Relaxed structures: P4/mbm Ta3B2(100) on P21/m TaSe3(10-2)

7 cells of Ta3B2(100) on 2 of TaSe3(10-2), with [011] along [010]; the film is strained by +0.8% and −3.7% in the plane and +0.8% along its normal. The learned potential PET-MAD placed the film on the substrate, for up to three pairs of terminations. DFT then relaxed up to 6 Å on each side of the interface, with the rest of the substrate held and the rest of the film rigid, and the same atoms of each slab alone.

The interface (56 B, 72 Se and 108 Ta atoms), relaxed in r2SCAN+rVV10:
236
Lattice="-7.032 0 0 -3.516 -19.5455 0 0 0 43.2" pbc="T T F"
Se -7.91 -6.887 6.826
Se -4.394 -6.887 6.826
Se -6.152 -4.38 8.053
Se -2.636 -4.38 8.053
Se -7.909 -8.983 8.26
Se -4.393 -8.983 8.26
Ta -6.152 -7.049 8.758
Ta -2.635 -7.049 8.758
Se -6.152 -1.353 9.109
Se -2.636 -1.353 9.109
Ta -4.394 -3.152 9.63
Ta -0.878 -3.152 9.63
Se -7.91 -11.06 9.996
Se -4.394 -11.06 9.996
Se -7.91 -5.832 10.329
Se -4.394 -5.832 10.329
Se -6.153 -8.385 11.149
Se -2.637 -8.385 11.149
Se -6.15 -3.175 11.581
Se -2.634 -3.175 11.581
Se -7.911 -18.064 11.892
Se -4.395 -18.064 11.892
Ta -6.149 -11.118 11.946
Ta -2.633 -11.118 11.946
Se -7.909 -13.093 12.037
Se -4.393 -13.093 12.037
Ta -7.908 -7.155 12.723
Ta -4.393 -7.155 12.723
Se -9.67 -15.567 13.094
Se -6.154 -15.567 13.094
Se -6.151 -5.214 13.191
Se -2.635 -5.214 13.191
Se -4.394 -0.562 13.339
Se -0.877 -0.562 13.339
Se -7.911 -9.803 13.428
Se -4.395 -9.803 13.428
Ta -9.669 -18.195 13.841
Ta -6.153 -18.195 13.841
Se -6.153 -12.28 14.528
Se -2.637 -12.28 14.528
Ta -7.911 -14.256 14.601
Ta -4.395 -14.256 14.601
Se -6.153 -7.37 14.634
Se -2.637 -7.37 14.634
Se -4.395 -2.61 15.089
Se -0.879 -2.61 15.089
Se -7.911 -16.958 15.403
Se -4.395 -16.958 15.403
Se -9.669 -19.499 16.256
Se -6.153 -19.499 16.256
Se -6.153 -14.302 16.569
Se -2.637 -14.302 16.569
Se -7.911 -9.542 17.024
Se -4.395 -9.542 17.024
Se -4.395 -4.632 17.13
Se -0.879 -4.632 17.13
Ta -6.153 -2.656 17.058
Ta -2.637 -2.656 17.058
Ta -7.92 -18.252 17.794
Ta -4.424 -18.265 17.791
Se -9.692 -16.317 18.143
Se -6.167 -16.324 18.28
Se -7.906 -11.49 18.327
Se -4.372 -11.481 18.337
Se -6.149 -6.989 18.328
Se -2.622 -6.999 18.388
Se -4.403 -1.338 18.565
Se -0.869 -1.348 18.557
Ta -6.153 -9.614 18.98
Ta -2.615 -9.622 19.021
Se -6.16 -18.64 19.647
Se -6.147 -3.74 19.61
Se -2.626 -3.739 19.648
Se -9.686 -18.453 19.788
Ta -7.88 -5.683 19.878
Ta -4.4 -5.676 19.874
Se -7.867 -8.511 20.602
Se -4.405 -8.459 20.568
Se -8.809 -14.946 20.896
Se -6.137 -11.26 21.132
Se -2.565 -11.308 21.131
Se -5.149 -16.956 21.632
Se -6.132 -5.738 21.805
Ta -9.813 -16.736 21.998
Se -2.614 -5.486 21.992
Ta -4.307 -10.089 22.64
Ta -7.807 -10.259 22.861
Se -8.345 -18.473 23.078
Se -2.482 -8.417 23.09
Se -6.864 -15.284 23.391
Se -1.408 -0.46 23.487
Se -6.075 -8.417 23.574
Se -4.968 -12.556 23.657
Se -8.864 -12.41 23.88
Se -3.495 -15.359 24.002
Ta -5.922 -17.627 24.149
Ta -2.408 -5.184 25.034
Ta -9.976 -19.167 25.089
Ta -8.434 -16.424 25.059
Ta -3.969 -7.95 25.148
Ta -0.888 -2.393 25.143
Ta -6.941 -13.485 25.173
Ta -5.573 -10.618 25.196
B -6.233 -15.698 25.617
B -7.668 -18.505 25.656
B -4.774 -12.79 25.7
B -3.418 -10.026 25.733
B -1.888 -7.221 25.747
B -7.391 -4.504 25.683
B -5.839 -1.696 25.68
Ta -2.623 -13.925 26
Ta -8.211 -11.116 26.044
Ta -5.144 -5.533 26.002
Ta -3.654 -2.822 25.974
Ta -4.1 -16.783 26.07
Ta -6.755 -8.294 26.072
Ta -2.104 -0.042 26.087
B -8.967 -17.872 26.83
B -7.499 -15.061 26.81
B -6.022 -12.202 26.884
B -4.57 -9.393 26.941
B -3.068 -6.615 26.89
B -1.534 -3.868 26.868
B -7.002 -1.097 26.905
Ta -6.613 -17.275 27.312
Ta -5.138 -14.455 27.283
Ta -3.657 -11.633 27.32
Ta -2.178 -8.853 27.311
Ta -7.671 -6.069 27.299
Ta -6.135 -3.312 27.288
Ta -4.613 -0.533 27.283
Ta -9.437 -15.843 28.115
Ta -7.94 -13.043 28.12
Ta -3.431 -4.659 28.137
Ta -1.905 -1.889 28.139
Ta -3.886 -18.642 28.16
Ta -6.463 -10.229 28.17
Ta -4.951 -7.43 28.159
B -6.212 -19.241 28.594
B -4.709 -16.454 28.598
B -3.215 -13.648 28.584
B -8.751 -10.847 28.602
B -7.255 -8.052 28.599
B -5.736 -5.265 28.601
B -4.216 -2.477 28.593
Ta -8.389 -18.14 29.271
Ta -6.894 -15.345 29.263
Ta -5.397 -12.55 29.276
Ta -3.902 -9.747 29.304
Ta -2.389 -6.957 29.292
Ta -0.875 -4.176 29.276
Ta -6.39 -1.397 29.281
B -3.52 -17.053 29.924
B -9.047 -14.265 29.907
B -7.551 -11.472 29.924
B -6.048 -8.667 29.933
B -4.539 -5.875 29.932
B -3.028 -3.091 29.923
B -1.516 -0.306 29.928
Ta -5.863 -17.642 30.38
Ta -4.356 -14.85 30.38
Ta -2.849 -12.058 30.38
Ta -8.374 -9.266 30.38
Ta -6.868 -6.473 30.38
Ta -5.361 -3.681 30.38
Ta -3.854 -0.889 30.38
Ta -10.133 -19.037 31.28
Ta -8.627 -16.245 31.28
Ta -7.12 -13.453 31.28
Ta -5.613 -10.661 31.28
Ta -4.106 -7.869 31.28
Ta -2.599 -5.076 31.28
Ta -1.092 -2.284 31.28
B -7.797 -18.446 31.717
B -6.29 -15.654 31.717
B -4.784 -12.861 31.717
B -3.277 -10.069 31.717
B -1.77 -7.277 31.717
B -7.295 -4.485 31.717
B -5.788 -1.693 31.717
Ta -5.646 -19.532 32.371
Ta -4.139 -16.74 32.371
Ta -2.632 -13.948 32.371
Ta -8.158 -11.156 32.371
Ta -6.651 -8.364 32.371
Ta -5.144 -5.571 32.371
Ta -3.637 -2.779 32.371
B -8.997 -17.839 33.052
B -7.49 -15.047 33.052
B -5.984 -12.255 33.052
B -4.477 -9.463 33.052
B -2.97 -6.671 33.052
B -1.463 -3.878 33.052
B -6.988 -1.086 33.052
Ta -6.678 -17.233 33.499
Ta -5.171 -14.441 33.499
Ta -3.664 -11.648 33.499
Ta -2.157 -8.856 33.499
Ta -7.682 -6.064 33.499
Ta -6.175 -3.272 33.499
Ta -4.668 -0.479 33.499
Ta -3.897 -18.647 34.334
Ta -9.422 -15.854 34.334
Ta -7.915 -13.062 34.334
Ta -6.408 -10.27 34.334
Ta -4.901 -7.478 34.334
Ta -3.394 -4.686 34.334
Ta -1.887 -1.893 34.334
B -6.301 -19.205 34.744
B -4.794 -16.413 34.744
B -3.287 -13.62 34.744
B -8.812 -10.828 34.744
B -7.305 -8.036 34.744
B -5.799 -5.244 34.744
B -4.292 -2.451 34.744
Ta -8.401 -18.125 35.633
Ta -6.894 -15.333 35.633
Ta -5.387 -12.541 35.633
Ta -3.88 -9.749 35.633
Ta -2.373 -6.957 35.633
Ta -0.866 -4.164 35.633
Ta -6.391 -1.372 35.633
B -3.599 -17.032 35.934
B -9.124 -14.239 35.934
B -7.617 -11.447 35.934
B -6.11 -8.655 35.934
B -4.603 -5.863 35.934
B -3.096 -3.07 35.934
B -1.589 -0.278 35.934
Ta -5.695 -17.725 36.43
Ta -4.188 -14.932 36.43
Ta -2.681 -12.14 36.43
Ta -8.206 -9.348 36.43
Ta -6.699 -6.556 36.43
Ta -5.192 -3.764 36.43
Ta -3.686 -0.971 36.43

The slab of P21/m TaSe3(10-2) alone (72 Se and 24 Ta atoms), relaxed in r2SCAN+rVV10:
96
Lattice="-7.032 0 0 -3.516 -19.5455 0 0 0 32" pbc="T T F"
Se -7.91 -6.887 6.998
Se -4.394 -6.887 6.998
Se -6.152 -4.38 8.225
Se -2.636 -4.38 8.225
Se -7.909 -8.983 8.432
Se -4.393 -8.983 8.432
Ta -6.152 -7.049 8.93
Ta -2.635 -7.049 8.93
Se -6.152 -1.353 9.281
Se -2.636 -1.353 9.281
Ta -4.394 -3.152 9.803
Ta -0.878 -3.152 9.803
Se -7.91 -11.06 10.168
Se -4.394 -11.06 10.168
Se -7.91 -5.832 10.501
Se -4.394 -5.832 10.501
Se -6.153 -8.385 11.321
Se -2.637 -8.385 11.321
Se -6.15 -3.175 11.753
Se -2.634 -3.175 11.753
Se -7.911 -18.064 12.064
Se -4.395 -18.064 12.064
Ta -6.149 -11.118 12.118
Ta -2.633 -11.118 12.118
Se -7.909 -13.093 12.209
Se -4.393 -13.093 12.209
Ta -7.908 -7.155 12.895
Ta -4.393 -7.155 12.895
Se -9.67 -15.567 13.266
Se -6.154 -15.567 13.266
Se -6.151 -5.214 13.364
Se -2.635 -5.214 13.364
Se -4.394 -0.562 13.511
Se -0.877 -0.562 13.511
Se -7.911 -9.803 13.6
Se -4.395 -9.803 13.6
Ta -9.669 -18.195 14.013
Ta -6.153 -18.195 14.013
Se -6.153 -12.28 14.7
Se -2.637 -12.28 14.7
Ta -7.911 -14.256 14.773
Ta -4.395 -14.256 14.773
Se -6.153 -7.37 14.806
Se -2.637 -7.37 14.806
Se -4.395 -2.61 15.262
Se -0.879 -2.61 15.262
Se -7.911 -16.958 15.575
Se -4.395 -16.958 15.575
Se -9.669 -19.499 16.428
Se -6.153 -19.499 16.428
Se -6.153 -14.302 16.741
Se -2.637 -14.302 16.741
Se -7.911 -9.542 17.197
Se -4.395 -9.542 17.197
Ta -6.153 -2.656 17.23
Ta -2.637 -2.656 17.23
Se -4.395 -4.632 17.302
Se -0.879 -4.632 17.302
Ta -7.911 -18.273 17.999
Ta -4.395 -18.273 17.999
Se -6.152 -7.119 18.357
Se -2.636 -7.119 18.357
Se -9.669 -16.349 18.464
Se -6.153 -16.349 18.465
Se -7.911 -11.681 18.611
Se -4.395 -11.686 18.615
Se -4.395 -1.357 18.75
Se -0.879 -1.357 18.75
Ta -6.152 -9.75 19.101
Ta -2.638 -9.75 19.101
Se -6.153 -3.846 19.779
Se -2.637 -3.846 19.779
Se -9.669 -18.467 19.923
Se -6.153 -18.468 19.923
Ta -7.91 -5.816 19.856
Ta -4.394 -5.816 19.856
Se -7.911 -13.724 20.282
Se -4.395 -13.721 20.282
Se -7.911 -8.516 20.669
Se -4.395 -8.516 20.671
Se -6.155 -11.054 21.508
Se -2.638 -11.054 21.508
Se -6.152 -5.854 21.829
Se -2.636 -5.853 21.828
Ta -6.153 -13.746 22.234
Ta -2.635 -13.746 22.234
Se -7.914 -15.525 22.829
Se -4.398 -15.527 22.821
Ta -7.911 -9.825 23.095
Ta -4.396 -9.827 23.095
Se -6.153 -7.886 23.544
Se -2.638 -7.887 23.546
Se -7.911 -12.503 23.787
Se -4.395 -12.507 23.787
Se -6.155 -10.07 24.991
Se -2.638 -10.07 24.992

The strained slab of P4/mbm Ta3B2(100) alone (56 B and 84 Ta atoms), relaxed in r2SCAN+rVV10:
140
Lattice="-7.032 0 0 -3.516 -19.5455 0 0 0 25.6" pbc="T T F"
Ta -9.993 -19.115 7.157
Ta -8.486 -16.323 7.157
Ta -6.98 -13.531 7.157
Ta -5.473 -10.738 7.157
Ta -3.966 -7.946 7.157
Ta -2.459 -5.154 7.157
Ta -0.952 -2.362 7.157
B -7.898 -18.419 7.659
B -6.391 -15.627 7.659
B -4.885 -12.835 7.659
B -3.378 -10.042 7.659
B -1.871 -7.25 7.659
B -7.396 -4.458 7.659
B -5.889 -1.666 7.659
Ta -5.662 -19.536 7.971
Ta -4.156 -16.744 7.971
Ta -2.649 -13.951 7.971
Ta -8.174 -11.159 7.971
Ta -6.667 -8.367 7.971
Ta -5.16 -5.575 7.971
Ta -3.653 -2.783 7.971
B -9.076 -17.814 8.866
B -7.569 -15.021 8.866
B -6.063 -12.229 8.866
B -4.556 -9.437 8.866
B -3.049 -6.645 8.866
B -1.542 -3.852 8.867
B -7.067 -1.06 8.866
Ta -6.646 -17.267 9.263
Ta -5.139 -14.475 9.263
Ta -3.632 -11.683 9.263
Ta -2.125 -8.89 9.263
Ta -7.65 -6.098 9.263
Ta -6.143 -3.306 9.263
Ta -4.636 -0.514 9.263
Ta -3.935 -18.629 10.116
Ta -9.46 -15.836 10.116
Ta -7.953 -13.044 10.116
Ta -6.446 -10.252 10.116
Ta -4.939 -7.46 10.116
Ta -3.433 -4.668 10.116
Ta -1.926 -1.875 10.116
B -6.231 -19.24 10.564
B -4.725 -16.448 10.564
B -3.218 -13.656 10.564
B -8.743 -10.863 10.564
B -7.236 -8.071 10.564
B -5.729 -5.279 10.564
B -4.222 -2.487 10.564
Ta -8.408 -18.143 11.242
Ta -6.901 -15.351 11.242
Ta -5.394 -12.559 11.242
Ta -3.887 -9.767 11.242
Ta -2.38 -6.975 11.242
Ta -0.873 -4.182 11.242
Ta -6.399 -1.39 11.242
B -3.534 -17.059 11.895
B -9.059 -14.266 11.895
B -7.553 -11.474 11.895
B -6.046 -8.682 11.895
B -4.539 -5.89 11.895
B -3.032 -3.098 11.895
B -1.525 -0.305 11.895
Ta -5.868 -17.65 12.35
Ta -4.361 -14.857 12.35
Ta -2.854 -12.065 12.35
Ta -8.379 -9.273 12.35
Ta -6.872 -6.481 12.35
Ta -5.365 -3.688 12.35
Ta -3.859 -0.896 12.35
Ta -10.138 -19.045 13.25
Ta -8.631 -16.253 13.25
Ta -7.124 -13.46 13.25
Ta -5.618 -10.668 13.25
Ta -4.111 -7.876 13.25
Ta -2.604 -5.084 13.25
Ta -1.097 -2.291 13.25
B -7.802 -18.453 13.687
B -6.295 -15.661 13.687
B -4.788 -12.869 13.687
B -3.281 -10.077 13.687
B -1.775 -7.284 13.687
B -7.3 -4.492 13.687
B -5.793 -1.7 13.687
Ta -5.651 -19.54 14.34
Ta -4.144 -16.748 14.34
Ta -2.637 -13.955 14.34
Ta -8.162 -11.163 14.34
Ta -6.655 -8.371 14.34
Ta -5.148 -5.579 14.34
Ta -3.642 -2.787 14.34
B -9.002 -17.847 15.021
B -7.495 -15.055 15.021
B -5.988 -12.262 15.021
B -4.481 -9.47 15.021
B -2.975 -6.678 15.021
B -1.468 -3.886 15.021
B -6.993 -1.093 15.021
Ta -6.682 -17.24 15.468
Ta -5.176 -14.448 15.468
Ta -3.669 -11.656 15.468
Ta -2.162 -8.863 15.468
Ta -7.687 -6.071 15.468
Ta -6.18 -3.279 15.468
Ta -4.673 -0.487 15.468
Ta -3.901 -18.654 16.304
Ta -9.427 -15.862 16.304
Ta -7.92 -13.069 16.304
Ta -6.413 -10.277 16.304
Ta -4.906 -7.485 16.304
Ta -3.399 -4.693 16.304
Ta -1.892 -1.901 16.304
B -6.306 -19.212 16.714
B -4.799 -16.42 16.714
B -3.292 -13.627 16.714
B -8.817 -10.835 16.714
B -7.31 -8.043 16.714
B -5.803 -5.251 16.714
B -4.296 -2.459 16.714
Ta -8.405 -18.133 17.603
Ta -6.899 -15.341 17.603
Ta -5.392 -12.548 17.603
Ta -3.885 -9.756 17.603
Ta -2.378 -6.964 17.603
Ta -0.871 -4.172 17.603
Ta -6.396 -1.379 17.603
B -3.603 -17.039 17.904
B -9.129 -14.247 17.904
B -7.622 -11.454 17.904
B -6.115 -8.662 17.904
B -4.608 -5.87 17.904
B -3.101 -3.078 17.904
B -1.594 -0.285 17.904
Ta -5.699 -17.732 18.399
Ta -4.192 -14.94 18.399
Ta -2.686 -12.148 18.399
Ta -8.211 -9.355 18.399
Ta -6.704 -6.563 18.399
Ta -5.197 -3.771 18.399
Ta -3.69 -0.979 18.399

The interface (56 B, 72 Se and 108 Ta atoms), relaxed in r2SCAN+rVV10:
236
Lattice="-7.032 0 0 -3.516 -19.5455 0 0 0 44.8" pbc="T T F"
Se -7.91 -6.887 7.238
Se -4.394 -6.887 7.238
Se -6.152 -4.38 8.465
Se -2.636 -4.38 8.465
Se -7.909 -8.983 8.672
Se -4.393 -8.983 8.672
Ta -6.152 -7.049 9.169
Ta -2.635 -7.049 9.169
Se -6.152 -1.353 9.521
Se -2.636 -1.353 9.521
Ta -4.394 -3.152 10.042
Ta -0.878 -3.152 10.042
Se -7.91 -11.06 10.408
Se -4.394 -11.06 10.408
Se -7.91 -5.832 10.74
Se -4.394 -5.832 10.74
Se -6.153 -8.385 11.561
Se -2.637 -8.385 11.561
Se -6.15 -3.175 11.993
Se -2.634 -3.175 11.993
Se -7.911 -18.064 12.304
Se -4.395 -18.064 12.304
Se -7.909 -13.093 12.449
Se -4.393 -13.093 12.449
Ta -6.149 -11.118 12.358
Ta -2.633 -11.118 12.358
Ta -7.908 -7.155 13.135
Ta -4.393 -7.155 13.135
Se -9.67 -15.567 13.506
Se -6.154 -15.567 13.506
Se -6.151 -5.214 13.603
Se -2.635 -5.214 13.603
Se -7.911 -9.803 13.84
Se -4.395 -9.803 13.84
Se -4.394 -0.562 13.751
Se -0.877 -0.562 13.751
Ta -9.669 -18.195 14.253
Ta -6.153 -18.195 14.253
Se -6.153 -12.28 14.94
Se -2.637 -12.28 14.94
Ta -7.911 -14.256 15.012
Ta -4.395 -14.256 15.012
Se -6.153 -7.37 15.046
Se -2.637 -7.37 15.046
Se -4.395 -2.61 15.501
Se -0.879 -2.61 15.501
Se -7.911 -16.958 15.815
Se -4.395 -16.958 15.815
Se -9.669 -19.499 16.667
Se -6.153 -19.499 16.667
Se -6.153 -14.302 16.981
Se -2.637 -14.302 16.981
Se -7.911 -9.542 17.436
Se -4.395 -9.542 17.436
Se -4.395 -4.632 17.542
Se -0.879 -4.632 17.542
Ta -6.153 -2.656 17.47
Ta -2.637 -2.656 17.47
Ta -7.91 -18.275 18.212
Ta -4.381 -18.274 18.21
Se -9.663 -16.33 18.691
Se -6.148 -16.341 18.688
Se -2.64 -7.012 18.658
Se -7.914 -11.439 18.808
Se -4.412 -11.43 18.826
Se -6.155 -6.979 18.759
Se -4.421 -1.397 18.972
Se -0.851 -1.397 18.972
Ta -2.635 -9.551 19.435
Ta -6.171 -9.552 19.465
Se -2.636 -3.738 19.987
Se -6.14 -18.572 20.08
Se -9.662 -18.543 20.093
Ta -7.987 -5.723 20.21
Ta -4.315 -5.725 20.212
Se -6.152 -3.817 20.554
Se -7.946 -8.405 21.059
Se -4.379 -8.441 21.062
Se -6.203 -11.089 21.67
Se -2.631 -11.016 21.661
Se -7.772 -16.631 22.048
Se -4.305 -16.565 22.049
Se -6.146 -5.639 22.148
Se -2.636 -5.778 22.155
Ta -4.426 -10.078 23.369
Ta -7.886 -9.981 23.438
Ta -9.554 -16.687 23.833
Se -6.129 -8.123 23.781
Ta -6.129 -16.867 23.991
Se -4.199 -18.714 24.316
Se -4.387 -14.772 24.325
Se -7.954 -18.802 24.357
Se -2.595 -11.83 24.371
Se -2.857 -8.272 24.461
Se -7.829 -14.767 24.576
Se -6.163 -11.68 24.582
B -1.682 -8.869 26.015
B -7.319 -5.955 26.133
B -5.839 -3.172 26.114
B -4.349 -0.391 26.079
B -6.286 -17.103 26.213
B -4.823 -14.299 26.227
B -3.327 -11.515 26.206
Ta -2.513 -13.767 26.343
Ta -6.482 -8.091 26.312
Ta -5.581 -19.288 26.357
Ta -4.004 -16.581 26.363
Ta -7.995 -10.991 26.389
Ta -5.126 -5.298 26.352
Ta -3.636 -2.567 26.366
Ta -8.39 -17.871 27.135
Ta -3.843 -9.478 27.14
Ta -2.289 -6.678 27.122
Ta -0.808 -3.92 27.121
Ta -6.395 -1.149 27.139
Ta -6.886 -15.08 27.156
Ta -5.39 -12.259 27.18
B -4.646 -7.279 27.65
B -1.682 -1.724 27.645
B -3.657 -18.503 27.701
B -9.191 -15.709 27.707
B -7.689 -12.908 27.706
B -6.142 -10.058 27.698
B -3.162 -4.504 27.66
Ta -8.283 -9.001 28.299
Ta -3.798 -0.653 28.328
Ta -5.777 -17.407 28.369
Ta -4.268 -14.604 28.371
Ta -2.766 -11.823 28.361
Ta -6.766 -6.213 28.364
Ta -5.281 -3.432 28.355
B -9.456 -19.104 28.938
B -3.412 -7.924 28.919
B -1.915 -5.142 28.923
B -7.452 -2.347 28.926
B -7.944 -16.313 28.956
B -6.439 -13.522 28.96
B -4.925 -10.717 28.956
Ta -3.23 -16.922 29.439
Ta -8.761 -14.13 29.444
Ta -7.248 -11.32 29.434
Ta -5.726 -8.53 29.428
Ta -4.214 -5.746 29.427
Ta -2.722 -2.959 29.43
Ta -1.238 -0.172 29.436
Ta -7.536 -18.3 30.319
Ta -6.024 -15.503 30.326
Ta -4.517 -12.705 30.331
Ta -3.003 -9.905 30.309
Ta -1.495 -7.12 30.31
Ta -7.028 -4.325 30.32
Ta -5.524 -1.538 30.322
B -5.181 -17.71 30.779
B -3.676 -14.915 30.78
B -9.199 -12.115 30.778
B -7.688 -9.323 30.762
B -6.181 -6.535 30.773
B -4.678 -3.745 30.774
B -3.175 -0.958 30.767
Ta -10.053 -18.795 31.446
Ta -8.546 -16.003 31.446
Ta -7.039 -13.21 31.446
Ta -5.532 -10.418 31.446
Ta -4.025 -7.626 31.446
Ta -2.518 -4.834 31.446
Ta -1.011 -2.042 31.446
B -6.383 -17.097 32.121
B -4.876 -14.305 32.121
B -3.369 -11.512 32.121
B -1.863 -8.72 32.121
B -7.388 -5.928 32.121
B -5.881 -3.136 32.121
B -4.374 -0.343 32.121
Ta -5.559 -19.294 32.541
Ta -4.052 -16.502 32.541
Ta -2.545 -13.709 32.541
Ta -8.07 -10.917 32.541
Ta -6.564 -8.125 32.541
Ta -5.057 -5.333 32.541
Ta -3.55 -2.54 32.541
Ta -8.315 -17.899 33.443
Ta -6.809 -15.107 33.443
Ta -5.302 -12.314 33.443
Ta -3.795 -9.522 33.443
Ta -2.288 -6.73 33.443
Ta -0.781 -3.938 33.443
Ta -6.306 -1.145 33.443
B -3.612 -18.492 33.853
B -9.137 -15.7 33.853
B -7.63 -12.908 33.853
B -6.124 -10.115 33.853
B -4.617 -7.323 33.853
B -3.11 -4.531 33.853
B -1.603 -1.739 33.853
Ta -5.79 -17.394 34.551
Ta -4.284 -14.602 34.551
Ta -2.777 -11.81 34.551
Ta -8.302 -9.018 34.551
Ta -6.795 -6.225 34.551
Ta -5.288 -3.433 34.551
Ta -3.781 -0.641 34.551
B -9.409 -19.121 35.275
B -7.902 -16.328 35.275
B -6.395 -13.536 35.275
B -4.888 -10.744 35.275
B -3.381 -7.952 35.275
B -1.875 -5.16 35.275
B -7.4 -2.367 35.275
Ta -3.191 -16.919 35.617
Ta -8.716 -14.127 35.617
Ta -7.209 -11.335 35.617
Ta -5.702 -8.542 35.617
Ta -4.195 -5.75 35.617
Ta -2.688 -2.958 35.617
Ta -1.182 -0.166 35.617
Ta -7.486 -18.314 36.574
Ta -5.979 -15.522 36.574
Ta -4.473 -12.73 36.574
Ta -2.966 -9.938 36.574
Ta -1.459 -7.145 36.574
Ta -6.984 -4.353 36.574
Ta -5.477 -1.561 36.574
B -5.105 -17.734 36.772
B -3.598 -14.941 36.772
B -9.124 -12.149 36.772
B -7.617 -9.357 36.772
B -6.11 -6.565 36.772
B -4.603 -3.773 36.772
B -3.096 -0.98 36.772
Ta -10.18 -18.698 37.632
Ta -8.673 -15.906 37.632
Ta -7.166 -13.114 37.632
Ta -5.659 -10.322 37.632
Ta -4.152 -7.529 37.632
Ta -2.646 -4.737 37.632
Ta -1.139 -1.945 37.632

The strained slab of P4/mbm Ta3B2(100) alone (56 B and 84 Ta atoms), relaxed in r2SCAN+rVV10:
140
Lattice="-7.032 0 0 -3.516 -19.5455 0 0 0 25.6" pbc="T T F"
B -6.337 -17.127 7.024
B -4.831 -14.335 7.024
B -3.324 -11.543 7.024
B -1.817 -8.75 7.024
B -7.342 -5.958 7.024
B -5.835 -3.166 7.024
B -4.328 -0.374 7.024
Ta -5.653 -19.276 7.262
Ta -4.146 -16.483 7.262
Ta -2.639 -13.691 7.262
Ta -8.164 -10.899 7.262
Ta -6.657 -8.107 7.262
Ta -5.15 -5.315 7.262
Ta -3.643 -2.522 7.262
Ta -8.34 -17.88 8.027
Ta -6.833 -15.088 8.027
Ta -5.327 -12.296 8.027
Ta -3.82 -9.504 8.027
Ta -2.313 -6.711 8.027
Ta -0.806 -3.919 8.027
Ta -6.331 -1.127 8.027
B -3.666 -18.477 8.536
B -9.191 -15.685 8.536
B -7.684 -12.893 8.536
B -6.177 -10.101 8.536
B -4.67 -7.308 8.536
B -3.163 -4.516 8.536
B -1.657 -1.724 8.536
Ta -5.773 -17.406 9.251
Ta -4.266 -14.614 9.251
Ta -2.759 -11.822 9.251
Ta -8.284 -9.029 9.251
Ta -6.778 -6.237 9.251
Ta -5.271 -3.445 9.251
Ta -3.764 -0.653 9.251
B -9.449 -19.105 9.821
B -7.942 -16.313 9.821
B -6.436 -13.521 9.821
B -4.929 -10.729 9.821
B -3.422 -7.936 9.821
B -1.915 -5.144 9.821
B -7.44 -2.352 9.821
Ta -3.213 -16.928 10.32
Ta -8.739 -14.136 10.32
Ta -7.232 -11.344 10.32
Ta -5.725 -8.552 10.32
Ta -4.218 -5.76 10.32
Ta -2.711 -2.967 10.32
Ta -1.204 -0.175 10.32
Ta -7.527 -18.296 11.212
Ta -6.02 -15.504 11.212
Ta -4.514 -12.712 11.212
Ta -3.007 -9.92 11.212
Ta -1.5 -7.128 11.212
Ta -7.025 -4.335 11.212
Ta -5.518 -1.543 11.212
B -5.174 -17.715 11.665
B -3.667 -14.922 11.665
B -9.193 -12.13 11.665
B -7.686 -9.338 11.665
B -6.179 -6.546 11.665
B -4.672 -3.753 11.665
B -3.165 -0.961 11.665
Ta -10.051 -18.801 12.336
Ta -8.544 -16.009 12.336
Ta -7.037 -13.217 12.336
Ta -5.53 -10.425 12.336
Ta -4.023 -7.633 12.336
Ta -2.516 -4.84 12.336
Ta -1.009 -2.048 12.336
B -6.381 -17.103 13.011
B -4.874 -14.311 13.011
B -3.368 -11.519 13.011
B -1.861 -8.727 13.011
B -7.386 -5.934 13.011
B -5.879 -3.142 13.011
B -4.372 -0.35 13.011
Ta -5.557 -19.3 13.431
Ta -4.05 -16.508 13.431
Ta -2.543 -13.716 13.431
Ta -8.069 -10.924 13.431
Ta -6.562 -8.131 13.431
Ta -5.055 -5.339 13.431
Ta -3.548 -2.547 13.431
Ta -8.313 -17.905 14.333
Ta -6.807 -15.113 14.333
Ta -5.3 -12.321 14.333
Ta -3.793 -9.529 14.333
Ta -2.286 -6.737 14.333
Ta -0.779 -3.944 14.333
Ta -6.304 -1.152 14.333
B -3.61 -18.499 14.743
B -9.135 -15.706 14.743
B -7.628 -12.914 14.743
B -6.122 -10.122 14.743
B -4.615 -7.33 14.743
B -3.108 -4.537 14.743
B -1.601 -1.745 14.743
Ta -5.788 -17.401 15.441
Ta -4.282 -14.609 15.441
Ta -2.775 -11.816 15.441
Ta -8.3 -9.024 15.441
Ta -6.793 -6.232 15.441
Ta -5.286 -3.44 15.441
Ta -3.779 -0.648 15.441
B -9.407 -19.127 16.165
B -7.9 -16.335 16.165
B -6.393 -13.543 16.165
B -4.886 -10.75 16.165
B -3.379 -7.958 16.165
B -1.873 -5.166 16.165
B -7.398 -2.374 16.165
Ta -3.189 -16.925 16.507
Ta -8.714 -14.133 16.507
Ta -7.207 -11.341 16.507
Ta -5.7 -8.549 16.507
Ta -4.193 -5.757 16.507
Ta -2.687 -2.964 16.507
Ta -1.18 -0.172 16.507
Ta -7.484 -18.321 17.464
Ta -5.977 -15.528 17.464
Ta -4.471 -12.736 17.464
Ta -2.964 -9.944 17.464
Ta -1.457 -7.152 17.464
Ta -6.982 -4.359 17.464
Ta -5.475 -1.567 17.464
B -5.103 -17.74 17.662
B -3.597 -14.948 17.662
B -9.122 -12.156 17.662
B -7.615 -9.364 17.662
B -6.108 -6.571 17.662
B -4.601 -3.779 17.662
B -3.094 -0.987 17.662
Ta -10.178 -18.705 18.521
Ta -8.671 -15.912 18.521
Ta -7.164 -13.12 18.521
Ta -5.657 -10.328 18.521
Ta -4.151 -7.536 18.521
Ta -2.644 -4.744 18.521
Ta -1.137 -1.951 18.521
